Relaxed point defects in Ti3MgN4 (Pm-3m)

Each is one defect in a periodic cell, named by the atoms that it adds and removes. Nearby atoms may have rearranged, and its site needn't be the most stable one. Unless it was free, the lattice is the bulk crystal's, which may come from another functional.

One N vacancy (Mg9N35Ti27), relaxed in r2SCAN:
71
Lattice="0 -4.2331 -8.4663 -8.4663 0 4.2331 -4.2331 8.4663 0" pbc="T T T"
N -2.113 -2.106 -6.358
N -6.342 2.108 -6.358
N -4.237 -4.231 -6.347
Ti -4.196 -2.124 -6.34
Ti -6.365 0.015 -6.342
N -4.234 0 -6.348
Ti -2.107 0.037 -6.342
Ti -4.248 2.125 -6.334
Ti -6.35 4.213 -6.335
N -4.218 4.245 -6.343
Ti -6.36 -2.125 -4.334
Ti -10.575 2.126 -4.27
Ti -6.364 2.117 -4.253
N -8.454 -2.123 -4.218
N -4.246 -2.116 -4.218
Ti -2.117 -2.117 -4.233
Mg -8.466 -0.009 -4.227
N -6.356 -0.015 -4.221
Mg -4.243 -0.006 -4.233
N -2.114 -0.003 -4.236
N -8.469 2.119 -4.23
N -4.233 2.117 -4.233
Mg -12.694 4.233 -4.224
N -10.583 4.248 -4.22
Mg -8.475 4.242 -4.224
N -6.352 4.237 -4.231
Mg -4.224 4.239 -4.233
Ti -8.567 -2.127 -2.108
N -8.451 -0.013 -2.117
N -4.248 -0.012 -2.123
Ti -2.116 0.02 -2.131
Ti -6.358 0.101 -2.127
N -10.591 2.12 -2.128
Ti -8.466 2.117 -2.117
N -6.341 2.113 -2.106
Ti -4.219 2.109 -2.132
N -2.125 2.125 -2.108
Ti -10.574 4.133 -2.106
N -8.481 4.246 -2.116
Ti -6.359 4.196 -2.124
N -4.232 4.233 -2.119
N -6.354 6.339 -2.108
Ti -8.366 6.36 -2.125
Ti -4.27 6.357 -2.126
N -8.454 -2.117 -0.015
Mg -8.457 -0.009 -0.009
N -6.35 -0.015 -0.013
Mg -4.239 0 -0.009
N -2.117 0 0
Ti -10.569 2.116 0.02
N -8.464 2.114 -0.003
Ti -6.357 2.107 0.037
N -4.233 2.115 -0.001
Ti -2.109 2.101 -0.015
N -10.577 4.248 -0.012
Mg -8.466 4.243 -0.006
N -6.352 4.234 0
Mg -4.233 4.233 0
N -8.478 6.356 -0.015
Ti -6.358 6.365 0.015
N -4.233 6.352 0.001
Ti -10.572 6.358 0.101
N -8.463 -0.003 2.114
Ti -6.35 0 2.117
Ti -8.486 2.102 2.116
N -6.339 2.125 2.12
Ti -10.567 4.219 2.109
N -8.466 4.233 2.117
N -10.594 6.341 2.113
Ti -8.446 6.364 2.117
N -10.581 4.232 4.233
